Relaxed structures from a DFT study of Rh(CH3C(O)CC(CH3)O) adsorbed on Al/Rh-terminated RhAl(110)

They can include metastable forms and reference structures, such as a clean host or a free molecule. Learned potentials proposed many of the starting structures, and made any amorphous part.

A slab (Al32C5H6O2Rh33), relaxed in rev-vdW-DF2 with the first 32 atoms held:
78
Lattice="10.3569 0 0 -3.4523 9.7646 0 0 0 25" pbc="T T F"
Rh 0.863 1.221 6
Al 3.452 1.221 6
Rh 6.042 1.221 6
Al 8.631 1.221 6
Al 0 3.662 6
Rh 2.589 3.662 6
Al 5.178 3.662 6
Rh 7.768 3.662 6
Rh -0.863 6.103 6
Al 1.726 6.103 6
Rh 4.315 6.103 6
Al 6.905 6.103 6
Al -1.726 8.544 6
Rh 0.863 8.544 6
Al 3.452 8.544 6
Rh 6.042 8.544 6
Al 0 0 8.114
Rh 2.589 0 8.114
Al 5.178 0 8.114
Rh 7.768 0 8.114
Rh -0.863 2.441 8.114
Al 1.726 2.441 8.114
Rh 4.315 2.441 8.114
Al 6.905 2.441 8.114
Al -1.726 4.882 8.114
Rh 0.863 4.882 8.114
Al 3.452 4.882 8.114
Rh 6.042 4.882 8.114
Rh -2.589 7.324 8.114
Al 0 7.324 8.114
Rh 2.589 7.324 8.114
Al 5.179 7.324 8.114
Rh 0.856 1.241 10.168
Al 3.453 1.241 10.235
Rh 6.067 1.216 10.2
Al 8.638 1.239 10.24
Al -0.005 3.672 10.243
Rh 2.589 3.665 10.191
Rh 7.765 3.66 10.206
Rh -0.855 6.105 10.194
Al 1.714 6.098 10.248
Rh 4.297 6.107 10.193
Al 6.897 6.1 10.246
Al -1.732 8.539 10.223
Rh 0.85 8.527 10.189
Al 3.46 8.532 10.232
Rh 6.025 8.544 10.205
Al 5.182 3.663 10.256
Rh 2.533 0.025 12.21
Rh 7.772 0.007 12.225
Rh 0.86 4.89 12.246
Rh -2.58 7.33 12.222
Al 0.009 0.014 12.336
Rh -0.852 2.458 12.258
Rh 4.296 2.48 12.271
Rh 6.035 4.899 12.261
Rh 2.64 7.343 12.294
Al 1.587 9.743 12.251
Al 1.732 2.468 12.433
Al -1.73 4.903 12.418
Al 3.456 4.916 12.438
Al 6.889 2.456 12.537
Al 5.217 7.285 12.623
Al 0.018 7.321 12.663
O 4.925 8.516 14.028
Rh 6.091 0.665 14.183
C 2.554 8.163 14.274
O 0.253 7.629 14.488
C 3.79 8.716 14.792
C 1.349 8.039 15.046
C 4.206 8.995 16.221
H 5.112 9.615 16.195
C 1.21 8.243 16.537
H 4.466 8.049 16.73
H 0.241 7.837 16.849
H 1.235 9.311 16.805
H 3.444 9.505 16.82
H 2.012 7.738 17.091

A slab (Al32C5H6O2Rh33), relaxed in rev-vdW-DF2 with the first 32 atoms held:
78
Lattice="10.3569 0 0 -3.4523 9.7646 0 0 0 25" pbc="T T F"
Rh 0.863 1.221 6
Al 3.452 1.221 6
Rh 6.042 1.221 6
Al 8.631 1.221 6
Al 0 3.662 6
Rh 2.589 3.662 6
Al 5.178 3.662 6
Rh 7.768 3.662 6
Rh -0.863 6.103 6
Al 1.726 6.103 6
Rh 4.315 6.103 6
Al 6.905 6.103 6
Al -1.726 8.544 6
Rh 0.863 8.544 6
Al 3.452 8.544 6
Rh 6.042 8.544 6
Al 0 0 8.114
Rh 2.589 0 8.114
Al 5.178 0 8.114
Rh 7.768 0 8.114
Rh -0.863 2.441 8.114
Al 1.726 2.441 8.114
Rh 4.315 2.441 8.114
Al 6.905 2.441 8.114
Al -1.726 4.882 8.114
Rh 0.863 4.882 8.114
Al 3.452 4.882 8.114
Rh 6.042 4.882 8.114
Rh -2.589 7.324 8.114
Al 0 7.324 8.114
Rh 2.589 7.324 8.114
Al 5.179 7.324 8.114
Rh 0.868 1.226 10.199
Rh 6.032 1.226 10.185
Rh 2.572 3.636 10.194
Al -0.007 3.66 10.236
Al 5.203 3.656 10.242
Rh 7.768 3.66 10.189
Rh -0.869 6.113 10.187
Al 1.712 6.127 10.236
Rh 4.315 6.116 10.155
Al 6.906 6.113 10.246
Al -1.736 8.55 10.249
Rh 0.857 8.55 10.201
Rh 6.039 8.536 10.2
Al 3.45 1.218 10.252
Al 8.619 1.217 10.251
Al 3.452 8.547 10.256
Rh 9.491 2.442 12.232
Rh 0.778 4.931 12.23
Al 3.358 4.918 12.152
Rh 6.089 4.88 12.223
Rh 2.577 0.02 12.256
Rh 7.762 0.002 12.255
Rh 4.399 2.457 12.297
Rh 7.759 7.34 12.266
Rh 2.566 7.363 12.277
Al 5.189 0.041 12.425
Al 10.344 0.004 12.403
Al 8.59 4.885 12.411
Al -0.016 7.354 12.437
Al 1.785 2.456 12.59
Al 5.156 7.303 12.559
Al 6.935 2.412 12.794
O 1.927 3.325 14.233
Rh 4.352 5.391 14.163
C 4.34 3.141 14.316
O 6.641 2.581 14.625
C 3.081 3.684 14.795
C 5.479 2.877 15.131
H 3.156 5.78 15.588
C 2.93 4.674 15.921
H 1.871 4.75 16.201
C 5.438 2.739 16.632
H 3.557 4.49 16.797
H 6.041 1.863 16.907
H 4.423 2.611 17.024
H 5.909 3.613 17.11

A slab (Al32C5H6O2Rh33), relaxed in rev-vdW-DF2 with the first 32 atoms held:
78
Lattice="10.3569 0 0 -3.4523 9.7646 0 0 0 25" pbc="T T F"
Rh 0.863 1.221 6
Al 3.452 1.221 6
Rh 6.042 1.221 6
Al 8.631 1.221 6
Al 0 3.662 6
Rh 2.589 3.662 6
Al 5.178 3.662 6
Rh 7.768 3.662 6
Rh -0.863 6.103 6
Al 1.726 6.103 6
Rh 4.315 6.103 6
Al 6.905 6.103 6
Al -1.726 8.544 6
Rh 0.863 8.544 6
Al 3.452 8.544 6
Rh 6.042 8.544 6
Al 0 0 8.114
Rh 2.589 0 8.114
Al 5.178 0 8.114
Rh 7.768 0 8.114
Rh -0.863 2.441 8.114
Al 1.726 2.441 8.114
Rh 4.315 2.441 8.114
Al 6.905 2.441 8.114
Al -1.726 4.882 8.114
Rh 0.863 4.882 8.114
Al 3.452 4.882 8.114
Rh 6.042 4.882 8.114
Rh -2.589 7.324 8.114
Al 0 7.324 8.114
Rh 2.589 7.324 8.114
Al 5.179 7.324 8.114
Rh 0.868 1.226 10.199
Rh 6.032 1.226 10.185
Rh 2.572 3.636 10.195
Al -0.007 3.66 10.236
Al 5.203 3.656 10.242
Rh 7.768 3.66 10.189
Rh -0.869 6.113 10.188
Al 1.712 6.127 10.236
Rh 4.315 6.117 10.155
Al 6.906 6.113 10.246
Al -1.736 8.55 10.249
Rh 0.857 8.55 10.201
Rh 6.039 8.536 10.2
Al 3.45 1.218 10.252
Al 8.619 1.217 10.251
Al 3.452 8.548 10.256
Rh 9.491 2.442 12.232
Rh 0.777 4.931 12.231
Al 3.357 4.919 12.152
Rh 6.089 4.88 12.223
Rh 2.576 0.02 12.257
Rh 7.761 0.002 12.255
Rh 4.399 2.458 12.296
Rh 7.758 7.34 12.266
Rh 2.566 7.364 12.276
Al 5.188 0.041 12.424
Al 10.343 0.004 12.403
Al 8.589 4.885 12.411
Al -0.017 7.354 12.437
Al 1.784 2.458 12.593
Al 5.155 7.302 12.559
Al 6.935 2.412 12.792
O 1.927 3.328 14.235
Rh 4.354 5.386 14.163
C 4.34 3.138 14.316
O 6.64 2.574 14.623
C 3.083 3.684 14.796
C 5.477 2.865 15.13
H 3.163 5.777 15.59
C 2.939 4.671 15.925
H 1.881 4.746 16.213
C 5.432 2.705 16.628
H 3.573 4.485 16.796
H 6.012 1.809 16.889
H 4.415 2.598 17.019
H 5.928 3.559 17.119

A slab (Al32C5H6O2Rh33), relaxed in rev-vdW-DF2 with the first 32 atoms held:
78
Lattice="10.3569 0 0 -3.4523 9.7646 0 0 0 25" pbc="T T F"
Rh 0.863 1.221 6
Al 3.452 1.221 6
Rh 6.042 1.221 6
Al 8.631 1.221 6
Al 0 3.662 6
Rh 2.589 3.662 6
Al 5.178 3.662 6
Rh 7.768 3.662 6
Rh -0.863 6.103 6
Al 1.726 6.103 6
Rh 4.315 6.103 6
Al 6.905 6.103 6
Al -1.726 8.544 6
Rh 0.863 8.544 6
Al 3.452 8.544 6
Rh 6.042 8.544 6
Al 0 0 8.114
Rh 2.589 0 8.114
Al 5.178 0 8.114
Rh 7.768 0 8.114
Rh -0.863 2.441 8.114
Al 1.726 2.441 8.114
Rh 4.315 2.441 8.114
Al 6.905 2.441 8.114
Al -1.726 4.882 8.114
Rh 0.863 4.882 8.114
Al 3.452 4.882 8.114
Rh 6.042 4.882 8.114
Rh -2.589 7.324 8.114
Al 0 7.324 8.114
Rh 2.589 7.324 8.114
Al 5.179 7.324 8.114
Rh 0.861 1.226 10.17
Al 3.461 1.219 10.222
Al 0.007 3.682 10.219
Rh 2.603 3.658 10.185
Rh 7.763 3.664 10.182
Rh -0.867 6.106 10.177
Al 1.719 6.096 10.225
Rh 4.317 6.105 10.193
Al -1.748 8.516 10.245
Rh 0.865 8.547 10.194
Rh 6.007 8.565 10.209
Rh 6.055 1.208 10.255
Al 8.62 1.219 10.26
Al 5.178 3.66 10.261
Al 6.906 6.108 10.256
Al 3.458 8.545 10.278
Rh 2.564 0.001 12.189
Rh -0.833 2.508 12.21
Rh 0.857 4.891 12.244
Rh 2.536 7.275 12.243
Al 0.067 0.085 12.339
Rh 4.211 2.459 12.255
Rh 6.053 4.861 12.26
Rh 7.753 7.291 12.284
Rh 7.793 0.05 12.402
Al 1.694 2.488 12.405
Al 6.946 2.498 12.414
Al 3.436 4.859 12.438
Al -0.053 7.294 12.433
Al 5.099 7.252 12.425
Al 1.754 9.664 12.4
Al -1.716 4.926 12.45
O 4.894 0.922 13.912
Rh 6.142 8.566 14.085
C 7.237 1.101 14.201
C 5.946 1.247 14.684
C 8.344 1.318 15.136
O 9.183 0.405 15.359
H -0.862 3.081 15.38
H 7.764 3.349 15.691
C 8.587 2.637 15.824
H 4.999 2.682 15.946
C 5.52 1.714 16.042
H 4.79 0.996 16.446
H 6.346 1.818 16.75
H 8.794 2.474 16.892

A slab (Al32C5H6O2Rh33), relaxed in rev-vdW-DF2 with the first 32 atoms held:
78
Lattice="10.3569 0 0 -3.4523 9.7646 0 0 0 25" pbc="T T F"
Rh 0.863 1.221 6
Al 3.452 1.221 6
Rh 6.042 1.221 6
Al 8.631 1.221 6
Al 0 3.662 6
Rh 2.589 3.662 6
Al 5.178 3.662 6
Rh 7.768 3.662 6
Rh -0.863 6.103 6
Al 1.726 6.103 6
Rh 4.315 6.103 6
Al 6.905 6.103 6
Al -1.726 8.544 6
Rh 0.863 8.544 6
Al 3.452 8.544 6
Rh 6.042 8.544 6
Al 0 0 8.114
Rh 2.589 0 8.114
Al 5.178 0 8.114
Rh 7.768 0 8.114
Rh -0.863 2.441 8.114
Al 1.726 2.441 8.114
Rh 4.315 2.441 8.114
Al 6.905 2.441 8.114
Al -1.726 4.882 8.114
Rh 0.863 4.882 8.114
Al 3.452 4.882 8.114
Rh 6.042 4.882 8.114
Rh -2.589 7.324 8.114
Al 0 7.324 8.114
Rh 2.589 7.324 8.114
Al 5.179 7.324 8.114
Rh 0.883 1.212 10.22
Rh 6.032 1.24 10.193
Rh 2.601 3.642 10.215
Al -0.01 3.66 10.237
Rh 7.761 3.663 10.198
Rh -0.863 6.111 10.19
Al 1.731 6.099 10.214
Rh 4.334 6.1 10.167
Al 6.915 6.103 10.237
Rh 0.841 8.523 10.19
Rh 6.048 8.546 10.184
Al 3.477 8.552 10.23
Al 3.447 1.226 10.251
Al 8.626 1.218 10.253
Al 5.186 3.663 10.265
Al -1.726 8.533 10.252
Rh 9.487 2.439 12.248
Rh 0.861 4.918 12.205
Rh -2.58 7.319 12.249
Rh 2.647 7.28 12.202
Al 1.724 9.633 12.209
Rh 2.611 0.013 12.33
Rh 4.328 2.424 12.287
Rh 6.054 4.921 12.258
Rh 4.351 9.751 12.276
Al 10.353 0.001 12.403
Al -1.71 4.889 12.419
Al 3.483 4.886 12.351
Al 5.21 7.35 12.433
Al 1.64 2.536 12.513
Al 6.926 2.49 12.504
Al -0.012 7.315 12.656
O 2.684 2.355 14.032
Rh 5.812 0.967 14.095
C 3.784 0.193 14.248
C 2.647 1.016 14.409
O 0.41 7.577 14.475
C 0.519 8.75 15.003
H 0.634 1.207 15.173
C 1.589 0.734 15.446
H -2.023 9.419 15.579
H 1.908 1.173 16.409
C 0.893 8.787 16.455
H 1.911 8.384 16.589
H 4.312 0.042 16.86
H 0.215 8.128 17.021
